Relaxed structures: Fd-3m ZnAl2S4(100) on P3221 SiO2(10-11)

2 cells of ZnAl2S4(100) on 3 of SiO2(10-11), with [001] along [1-10-1]; the film is strained by +3.6% and −3.1% in the plane and −0.1% along its normal. The learned potential PET-MAD placed the film on the substrate, for up to three pairs of terminations. DFT then relaxed up to 6 Å on each side of the interface, with the rest of the substrate held and the rest of the film rigid, and the same atoms of each slab alone.

The interface (32 Al, 108 O, 64 S, 54 Si and 16 Zn atoms), relaxed in r2SCAN+rVV10:
274
Lattice="-7.311 -6.8404 0 7.311 -6.8404 0 0 0 53.76" pbc="T T F"
O -4.094 -6.699 6.604
O 0.78 -6.699 6.604
O 5.654 -6.699 6.604
O -1.694 -8.196 6.75
O 3.18 -8.196 6.75
O 0.743 -1.355 6.75
Si -2.732 -6.988 7.214
Si 2.142 -6.988 7.214
Si 7.016 -6.988 7.214
O -3.172 -10.365 7.336
O 1.702 -10.365 7.336
O -0.735 -3.524 7.336
Si -1.994 -9.377 7.794
Si 2.88 -9.377 7.794
Si 0.443 -2.537 7.794
O 0.51 -12.634 7.948
O -1.927 -5.794 7.948
O 2.947 -5.794 7.948
Si 0.67 -11.102 8.341
Si -1.767 -4.262 8.341
Si 3.107 -4.262 8.341
O -0.741 -10.239 8.358
O -3.178 -3.399 8.358
O 1.696 -3.399 8.358
O -2.891 -8.199 8.793
O 1.983 -8.199 8.793
O -0.454 -1.358 8.793
O 1.455 -11.072 9.79
O -0.982 -4.232 9.79
O 3.892 -4.232 9.79
Si -3.702 -7.757 10.183
Si 1.172 -7.757 10.183
Si 6.046 -7.757 10.183
O -3.898 -6.143 10.162
O 0.976 -6.143 10.162
O 5.85 -6.143 10.162
O -5.158 -8.42 10.384
O -0.284 -8.42 10.384
O 4.59 -8.42 10.384
Si -4.792 -4.936 10.801
Si 0.082 -4.936 10.801
Si 4.956 -4.936 10.801
O -1.33 -10.636 11.379
O -2.744 -8.309 11.358
O 2.13 -8.309 11.358
O -3.767 -3.795 11.379
O 1.107 -3.795 11.379
O -0.307 -1.468 11.358
Si -1.305 -9.024 11.506
Si 3.569 -9.024 11.506
Si 1.132 -2.183 11.506
O -5.636 -5.576 12.016
O -0.762 -5.576 12.016
O 4.112 -5.576 12.016
O -0.762 -8.64 12.975
O 4.112 -8.64 12.975
O 1.675 -1.8 12.975
Si 1.132 -12.033 13.484
Si -1.305 -5.192 13.484
Si 3.569 -5.192 13.484
O 1.107 -10.421 13.611
O -1.33 -3.581 13.611
O 3.544 -3.581 13.611
O -0.345 -12.648 13.679
O -2.782 -5.807 13.679
O 2.092 -5.807 13.679
Si -4.701 -9.226 14.156
Si 0.173 -9.226 14.156
Si -2.264 -2.385 14.156
O -5.219 -5.804 14.633
O -0.345 -5.804 14.633
O 4.529 -5.804 14.633
O -3.767 -8.031 14.701
O 1.107 -8.031 14.701
O 5.981 -8.031 14.701
Si -3.742 -6.419 14.828
Si 1.132 -6.419 14.828
Si 6.006 -6.419 14.828
O -0.762 -9.812 15.338
O 4.112 -9.812 15.338
O 1.675 -2.971 15.338
O -0.762 -12.876 16.296
O -3.199 -6.035 16.296
O 1.675 -6.035 16.296
Si -1.305 -9.428 16.806
Si 3.569 -9.428 16.806
Si 1.132 -2.588 16.806
O -6.204 -7.816 16.933
O -1.33 -7.816 16.933
O 3.544 -7.816 16.933
O -2.782 -10.043 17.001
O 2.092 -10.043 17.001
O -0.345 -3.202 17.001
Si 0.173 -13.462 17.478
Si -2.264 -6.621 17.478
Si 2.61 -6.621 17.478
O 1.107 -12.267 18.023
O -0.345 -10.04 17.954
O -1.33 -5.426 18.023
O 3.544 -5.426 18.023
O -2.782 -3.2 17.954
O 2.092 -3.2 17.954
Si 1.132 -10.655 18.149
Si -1.305 -3.814 18.149
Si 3.569 -3.814 18.149
O -3.199 -7.207 18.659
O 1.675 -7.207 18.659
O 6.549 -7.207 18.659
O -3.199 -10.271 19.618
O 1.675 -10.271 19.618
O -0.762 -3.431 19.618
Si -3.729 -6.777 20.136
Si 1.166 -6.779 20.123
Si 6.06 -6.759 20.123
O -1.179 -11.981 20.152
O 1.196 -5.163 20.161
O -3.775 -5.174 20.34
O -0.316 -7.345 20.373
O 4.551 -7.245 20.381
O -5.213 -7.299 20.458
Si -2.163 -10.838 20.716
Si 0.294 -3.957 20.731
Si 2.638 -10.76 20.82
O 3.675 -9.573 21.116
O -2.749 -7.452 21.208
O 1.228 -2.74 21.198
O -1.256 -9.639 21.294
O 2.105 -7.406 21.274
O -0.33 -0.561 21.276
Si 3.595 -8 21.437
Si -1.282 -8.031 21.467
Si 1.135 -1.168 21.544
O 4.272 -4.688 21.89
O -0.427 -4.507 22.068
O 1.744 -11.036 22.158
O 3.992 -7.842 22.983
O -0.873 -7.684 22.981
O -3.784 -9.369 23.131
O -5.783 -7.788 23.111
Si 3.698 -4.124 23.277
O -0.992 -2.278 23.448
Si -0.893 -3.879 23.477
O 2.355 -4.966 23.611
O -2.393 -4.388 23.649
Si 1.401 -10.698 23.711
O -3.57 -6.675 23.701
Si -4.385 -8.068 23.898
O 6.056 -6.622 23.866
O 1.062 -9.141 23.965
Si 5.26 -8.014 23.967
O 0.071 -11.398 24.247
Si -0.134 -8.11 24.349
O -2.554 -11.215 24.465
Si -3.368 -5.294 24.529
O -4.738 -4.443 24.648
Si -1.245 -12.12 24.716
O 0.125 -4.286 24.686
Si 1.347 -5.343 24.817
O 0.704 -6.813 24.856
O -1.219 -8.488 25.504
O -4.229 -8.364 25.489
O 4.749 -8.254 25.46
Al -2.708 -7.819 26.18
S -2.511 -5.635 26.388
Al 4.002 -7.388 26.745
S 2.468 -5.376 26.651
S 5.833 -5.687 26.775
S 2.261 -8.947 26.998
Zn 1.119 -7.047 27.468
Zn 0.174 -12.659 28.238
S -3.226 -7.846 28.746
S 4.42 -7.689 29.084
S -2.87 -4.027 29.127
Al 2.695 -9.437 29.171
S 4.276 -4.011 29.18
S 0.574 -10.727 29.305
S -0.052 -7.371 29.325
S 0.638 -4.027 29.311
S 0.61 -0.9 29.273
Al 2.475 -2.586 29.442
Al -1.405 -9.247 29.478
Al -1.168 -2.525 29.502
Zn -2.997 -5.954 30.319
Zn 4.281 -5.828 30.521
S 2.281 -9.175 31.517
Al 0.641 -10.943 31.703
S -1.079 -9.227 31.748
Al 0.556 -7.473 31.675
Al 0.597 -4.133 31.691
S 2.283 -2.372 31.721
Al 0.625 -0.65 31.728
S -1.064 -12.65 31.817
S -4.99 -5.821 31.758
S 2.285 -5.83 31.798
S -1.045 -2.368 31.769
S -1.145 -5.805 31.86
Zn -3.063 -9.233 32.917
Zn 4.248 -9.233 32.917
S 0.599 -11.06 34.131
S 0.587 -7.405 34.132
S 0.599 -4.219 34.131
S 0.587 -0.564 34.132
Al -4.89 -5.811 34.22
Al -1.233 -5.811 34.218
Al 2.421 -5.811 34.22
Al 6.078 -5.811 34.218
S -3.07 -7.404 34.306
S 4.241 -7.404 34.306
S -3.057 -4.22 34.306
S 4.254 -4.22 34.306
Zn 0.593 -9.231 35.522
Zn 0.593 -2.391 35.522
S -4.752 -5.805 36.612
S -1.373 -5.82 36.612
S 2.559 -5.805 36.612
S 5.938 -5.82 36.612
Al -3.063 -7.525 36.711
Al 4.248 -7.525 36.711
Al -3.062 -4.104 36.712
Al 4.249 -4.104 36.712
S -4.751 -9.227 36.809
S -1.372 -9.24 36.811
S 2.56 -9.227 36.809
S -1.372 -2.4 36.811
Zn 0.593 -12.653 37.901
Zn 0.593 -5.813 37.901
S -3.057 -7.639 39.116
S 4.254 -7.639 39.116
S -3.069 -3.985 39.116
S 4.242 -3.985 39.116
Al -1.234 -9.231 39.204
Al 2.422 -9.231 39.203
Al -1.234 -2.39 39.204
Al 2.422 -2.39 39.203
S 0.586 -10.824 39.291
S 0.599 -7.64 39.291
S 0.586 -3.983 39.291
S 0.599 -0.8 39.291
Zn -3.063 -5.811 40.507
Zn 4.248 -5.811 40.507
S -1.031 -12.701 41.62
S -1.048 -9.218 41.591
S 2.322 -9.24 41.614
S -1.031 -5.861 41.62
S -1.048 -2.377 41.591
S 2.322 -2.4 41.614
Al 0.64 -10.966 41.702
Al 0.671 -7.552 41.71
Al 0.64 -4.125 41.702
Al 0.671 -0.711 41.71
S -5.006 -5.836 41.876
S 2.305 -5.836 41.876
Zn -3.009 -8.971 42.876
Zn 4.302 -8.971 42.876
Al -1.25 -5.907 43.876
Al 6.061 -5.907 43.876
S -2.937 -4.182 44.008
S 4.374 -4.182 44.008
S 0.518 -11.113 44.072
S 0.518 -4.273 44.072
S 0.563 -7.438 44.232
S 0.563 -0.598 44.232
Al -4.807 -5.744 44.431
Al 2.504 -5.744 44.431
S -2.991 -7.332 44.456
S 4.32 -7.332 44.456
Zn -0.199 -9.316 45.348
Zn -0.199 -2.475 45.348
Al -3.01 -10.787 46.252
Al -3.01 -3.946 46.252
S -4.735 -5.158 46.678
S 2.576 -5.158 46.678
S -1.367 -9.767 47.172
S -1.367 -2.926 47.172

The strained slab of Fd-3m ZnAl2S4(100) alone (32 Al, 64 S and 16 Zn atoms), relaxed in r2SCAN+rVV10:
112
Lattice="-7.311 -6.8404 0 7.311 -6.8404 0 0 0 34.56" pbc="T T F"
S -1.432 -6.325 6.807
S 5.879 -6.326 6.807
S -4.737 -8.661 7.305
S 2.574 -8.661 7.305
Al -3.046 -7.402 7.715
Al 4.264 -7.402 7.715
Zn -0.248 -12.756 8.632
Zn -0.248 -5.915 8.632
S -3.005 -10.779 9.547
S -3.005 -3.94 9.547
Al 2.484 -9.2 9.558
Al 2.484 -2.359 9.559
S 0.541 -10.884 9.756
S 0.54 -4.043 9.756
S 0.498 -7.711 9.905
S 0.497 -0.871 9.905
S -2.958 -7.623 9.96
S 4.353 -7.623 9.96
Al -1.265 -9.347 10.101
Al -1.266 -2.507 10.101
Zn -3.021 -5.577 11.13
Zn 4.29 -5.577 11.13
S 2.287 -9.277 12.098
S 2.287 -2.436 12.098
Al 0.648 -10.991 12.277
Al 0.622 -7.566 12.285
Al 0.648 -4.151 12.277
Al 0.621 -0.725 12.285
S -1.064 -12.663 12.404
S -1.052 -9.295 12.356
S -5.01 -5.838 12.373
S -1.063 -5.823 12.404
S 2.301 -5.838 12.373
S -1.052 -2.454 12.355
Zn -3.078 -9.255 13.485
Zn 4.233 -9.255 13.485
S 0.583 -11.082 14.7
S 0.571 -7.427 14.7
S 0.583 -4.241 14.7
S 0.571 -0.587 14.7
Al -4.906 -5.833 14.788
Al -1.249 -5.833 14.787
Al 2.405 -5.833 14.788
Al 6.062 -5.833 14.787
S -3.086 -7.426 14.875
S 4.226 -7.426 14.875
S -3.073 -4.242 14.875
S 4.238 -4.242 14.875
Zn 0.577 -9.253 16.091
Zn 0.577 -2.413 16.091
S -4.768 -5.827 17.18
S -1.389 -5.842 17.181
S 2.543 -5.827 17.18
S 5.923 -5.842 17.181
Al -3.079 -7.547 17.28
Al 4.232 -7.547 17.28
Al -3.078 -4.126 17.28
Al 4.233 -4.126 17.28
S -1.388 -9.262 17.379
S 2.544 -9.249 17.378
S -1.388 -2.422 17.379
S 2.544 -2.409 17.378
Zn 0.577 -12.675 18.47
Zn 0.577 -5.835 18.47
S -3.072 -7.662 19.684
S 4.239 -7.662 19.684
S -3.085 -4.007 19.685
S 4.226 -4.007 19.685
Al -1.25 -9.253 19.773
Al 2.406 -9.253 19.771
Al -1.25 -2.412 19.773
Al 2.406 -2.413 19.771
S 0.57 -10.846 19.859
S 0.583 -7.662 19.86
S 0.57 -4.006 19.859
S 0.583 -0.822 19.86
Zn -3.079 -5.833 21.075
Zn 4.232 -5.833 21.075
S 2.306 -9.262 22.183
S -1.064 -9.24 22.16
S -1.047 -5.883 22.188
S 6.265 -5.883 22.188
S -1.064 -2.4 22.16
S 2.306 -2.422 22.183
Al 0.624 -10.988 22.27
Al 0.655 -7.574 22.279
Al 0.624 -4.147 22.27
Al 0.655 -0.733 22.279
S -5.022 -5.859 22.444
S 2.289 -5.859 22.444
Zn -3.025 -8.993 23.445
Zn 4.286 -8.993 23.445
Al -1.266 -5.929 24.445
Al 6.045 -5.929 24.445
S 0.502 -11.136 24.641
S 0.502 -4.295 24.641
S -2.953 -4.204 24.577
S 4.358 -4.204 24.577
S 0.547 -7.461 24.8
S 0.547 -0.62 24.8
S -3.006 -7.354 25.025
S 4.305 -7.354 25.025
Al -4.823 -5.766 24.999
Al 2.488 -5.766 24.999
Zn -0.215 -9.338 25.916
Zn -0.215 -2.497 25.916
Al -3.025 -10.809 26.82
Al -3.025 -3.968 26.82
S -4.751 -5.18 27.246
S 2.56 -5.18 27.246
S -1.383 -9.789 27.741
S -1.383 -2.948 27.741

The interface (32 Al, 108 O, 64 S, 54 Si and 16 Zn atoms), relaxed in r2SCAN+rVV10:
274
Lattice="-7.311 -6.8404 0 7.311 -6.8404 0 0 0 56" pbc="T T F"
O -0.618 -11.086 7.191
O -3.055 -4.245 7.191
O 1.819 -4.245 7.191
Si -1.241 -10.576 8.485
Si -3.678 -3.736 8.485
Si 1.196 -3.736 8.485
O -1.223 -8.845 8.684
O 3.651 -8.845 8.684
O 1.214 -2.004 8.684
O -2.802 -10.886 8.872
O 2.072 -10.886 8.872
O -0.365 -4.046 8.872
Si -1.845 -7.809 9.647
Si 3.029 -7.809 9.647
Si 0.592 -0.969 9.647
O -6.16 -6.359 9.742
O -1.286 -6.359 9.742
O 3.588 -6.359 9.742
Si 1.095 -11.535 9.934
O -0.416 -11.012 9.88
Si -1.342 -4.695 9.934
Si 3.532 -4.695 9.934
O -2.853 -4.172 9.88
O 2.021 -4.172 9.88
O -3.141 -8.167 10.489
O 1.733 -8.167 10.489
O -0.704 -1.326 10.489
O 1.631 -11.27 11.441
O -0.806 -4.429 11.441
O 4.068 -4.429 11.441
Si -3.751 -7.775 11.963
Si 1.123 -7.775 11.963
Si 5.997 -7.775 11.963
O -5.261 -8.377 12.058
O -0.387 -8.377 12.058
O 4.487 -8.377 12.058
O -3.767 -6.181 12.066
O 1.107 -6.181 12.066
O 5.981 -6.181 12.066
Si -4.716 -4.979 12.592
Si 0.158 -4.979 12.592
Si 5.032 -4.979 12.592
O -1.33 -10.636 13.137
O -2.799 -8.429 13.079
O 2.075 -8.429 13.079
O -3.767 -3.795 13.137
O 1.107 -3.795 13.137
O -0.362 -1.588 13.079
Si -1.305 -9.024 13.264
Si 3.569 -9.024 13.264
Si 1.132 -2.183 13.264
O -5.636 -5.576 13.774
O -0.762 -5.576 13.774
O 4.112 -5.576 13.774
O -0.762 -8.64 14.732
O 4.112 -8.64 14.732
O 1.675 -1.8 14.732
Si 1.132 -12.033 15.242
Si -1.305 -5.192 15.242
Si 3.569 -5.192 15.242
O -0.345 -12.648 15.437
O 1.107 -10.421 15.369
O -2.782 -5.807 15.437
O 2.092 -5.807 15.437
O -1.33 -3.581 15.369
O 3.544 -3.581 15.369
Si -4.701 -9.226 15.914
Si 0.173 -9.226 15.914
Si -2.264 -2.385 15.914
O -5.219 -5.804 16.391
O -0.345 -5.804 16.391
O 4.529 -5.804 16.391
O -3.767 -8.031 16.459
O 1.107 -8.031 16.459
O 5.981 -8.031 16.459
Si -3.742 -6.419 16.586
Si 1.132 -6.419 16.586
Si 6.006 -6.419 16.586
O -0.762 -9.812 17.096
O 4.112 -9.812 17.096
O 1.675 -2.971 17.096
O -0.762 -12.876 18.054
O -3.199 -6.035 18.054
O 1.675 -6.035 18.054
Si -1.305 -9.428 18.564
Si 3.569 -9.428 18.564
Si 1.132 -2.588 18.564
O -6.204 -7.816 18.691
O -1.33 -7.816 18.691
O 3.544 -7.816 18.691
O -2.782 -10.043 18.759
O 2.092 -10.043 18.759
O -0.345 -3.202 18.759
Si 0.173 -13.462 19.236
Si -2.264 -6.621 19.236
Si 2.61 -6.621 19.236
O -0.345 -10.04 19.712
O -2.782 -3.2 19.712
O 2.092 -3.2 19.712
O 1.107 -12.267 19.781
O -1.33 -5.426 19.781
O 3.544 -5.426 19.781
Si 1.132 -10.655 19.907
Si -1.305 -3.814 19.907
Si 3.569 -3.814 19.907
O -3.199 -7.207 20.417
O 1.675 -7.207 20.417
O 6.549 -7.207 20.417
O -3.199 -10.271 21.376
O 1.675 -10.271 21.376
O -0.762 -3.431 21.376
Si -3.688 -6.808 21.915
Si 1.159 -6.815 21.891
Si 6.086 -6.819 21.909
O -1.249 -12.044 21.964
O -0.28 -7.481 22.091
O 4.601 -7.408 22.08
O -3.803 -5.203 22.058
O 1.074 -5.213 22.06
O -5.129 -7.431 22.247
Si -2.212 -10.875 22.504
Si 2.604 -10.82 22.592
Si 0.172 -3.978 22.575
O -1.26 -9.695 23.032
O 3.612 -9.641 23.011
O -2.644 -7.374 22.993
O 2.146 -7.433 22.999
O 1.154 -2.805 23.051
O -0.255 -0.554 23.07
Si -1.237 -8.098 23.23
Si 3.619 -8.043 23.187
Si 1.193 -1.225 23.359
O 4.183 -4.646 23.692
O -0.77 -4.417 23.814
O 1.725 -11.249 23.903
O -0.686 -7.812 24.725
O 4.111 -7.686 24.662
O -3.364 -9.183 24.86
O -5.614 -7.855 24.896
Si 3.734 -3.938 25.075
Si -1.146 -3.865 25.29
Si 1.362 -10.777 25.419
O 2.181 -4.135 25.422
O -1.052 -2.256 25.371
O 1.519 -9.16 25.494
O -3.456 -6.604 25.536
O -2.684 -4.173 25.633
Si -4.181 -8.036 25.67
O 1.404 -6.557 25.696
O -0.16 -11.062 25.841
Si 0.543 -7.898 25.757
Si 5.234 -7.91 25.78
O 6.172 -6.603 25.835
O 4.611 -4.513 26.287
Si 1.34 -5.092 26.419
O -0.2 -4.569 26.382
O 2.285 -11.535 26.529
Si -3.502 -5.273 26.463
Si -1.254 -11.999 26.561
S 4.137 -8.112 27.607
S -3.931 -8.643 27.716
S -0.181 -8.024 27.798
O -2.891 -5.644 27.9
O 1.894 -5.147 27.902
O -1.083 -12.264 28.143
Al -2.308 -7.221 28.32
S 0.356 -1.24 28.56
Al 5.738 -7.015 28.703
Zn 1.539 -6.629 28.87
Zn -6.072 -6.069 29.481
S -1.774 -3.74 30.467
S 1.702 -10.847 30.59
S -1.87 -10.629 30.609
S -1.85 -7.506 30.593
Al 0.166 -2.25 30.728
S 1.843 -7.707 30.792
Al -0.059 -9.239 30.914
Al 3.775 -9.196 30.944
S 5.351 -7.415 30.893
S 1.872 -3.905 30.862
Al -3.647 -9.234 31.075
S -5.251 -7.505 31.096
Zn -1.831 -5.514 31.938
Zn 5.433 -5.48 32.146
S 0.17 -9.114 33.217
S 3.463 -9.146 33.223
Al 1.773 -3.975 33.234
S 0.128 -2.241 33.184
Al 1.822 -10.884 33.293
Al 1.821 -7.372 33.313
S 0.139 -12.516 33.396
S -3.78 -9.132 33.362
Al -5.452 -7.404 33.373
S -3.747 -5.655 33.397
S 0.116 -5.699 33.351
S 3.484 -5.675 33.413
Zn -1.813 -9.093 34.499
Zn -1.813 -2.253 34.499
S 1.849 -10.92 35.714
S -5.474 -7.265 35.714
S 1.837 -7.265 35.714
S 1.849 -4.08 35.714
Al 0.017 -12.511 35.801
Al -3.64 -5.671 35.802
Al 0.017 -5.671 35.801
Al 3.671 -5.671 35.802
S -1.807 -10.921 35.889
S -1.82 -7.264 35.889
S 5.491 -7.264 35.889
S -1.807 -4.08 35.889
Zn 1.843 -9.092 37.105
Zn 1.843 -2.251 37.105
S -0.123 -12.521 38.195
S -3.502 -5.665 38.194
S -0.123 -5.681 38.195
S 3.809 -5.665 38.194
Al -1.812 -10.805 38.294
Al -1.813 -7.385 38.294
Al 5.498 -7.385 38.294
Al -1.812 -3.965 38.294
S -3.501 -9.088 38.392
S -0.122 -9.101 38.393
S 3.81 -9.088 38.392
S -0.122 -2.26 38.393
Zn -5.468 -5.673 39.484
Zn 1.843 -5.673 39.484
S -1.819 -10.686 40.699
S -1.807 -7.5 40.698
S 5.504 -7.5 40.698
S -1.819 -3.845 40.699
Al -3.639 -9.091 40.785
Al 0.016 -9.091 40.787
Al 3.672 -9.091 40.785
Al 0.016 -2.251 40.787
S 1.836 -10.684 40.873
S -5.462 -7.501 40.873
S 1.849 -7.501 40.873
S 1.836 -3.844 40.873
Zn -1.813 -5.671 42.089
Zn 5.498 -5.671 42.089
S 0.219 -12.562 43.202
S -3.74 -9.101 43.197
S 0.202 -9.079 43.174
S 3.572 -9.101 43.197
S 0.219 -5.721 43.202
S 0.202 -2.238 43.174
Al 1.89 -10.826 43.284
Al -5.39 -7.412 43.292
Al 1.921 -7.412 43.292
Al 1.89 -3.986 43.284
S -3.756 -5.697 43.458
S 3.555 -5.697 43.458
Zn -1.759 -8.832 44.459
Zn -1.759 -1.991 44.459
Al 0 -12.608 45.459
Al 0 -5.768 45.459
S -1.687 -10.883 45.59
S -1.687 -4.042 45.59
S 1.768 -10.974 45.655
S 1.768 -4.133 45.655
S -5.498 -7.299 45.814
S 1.813 -7.299 45.814
S -1.741 -7.193 46.039
S 5.571 -7.193 46.039
Al -3.557 -5.605 46.013
Al 3.754 -5.605 46.013
Zn 1.051 -9.176 46.93
Zn 1.051 -2.336 46.93
Al -1.76 -10.647 47.834
Al -1.76 -3.807 47.834
S -3.485 -5.018 48.26
S 3.826 -5.018 48.26
S -0.117 -9.627 48.755
S -0.117 -2.787 48.755
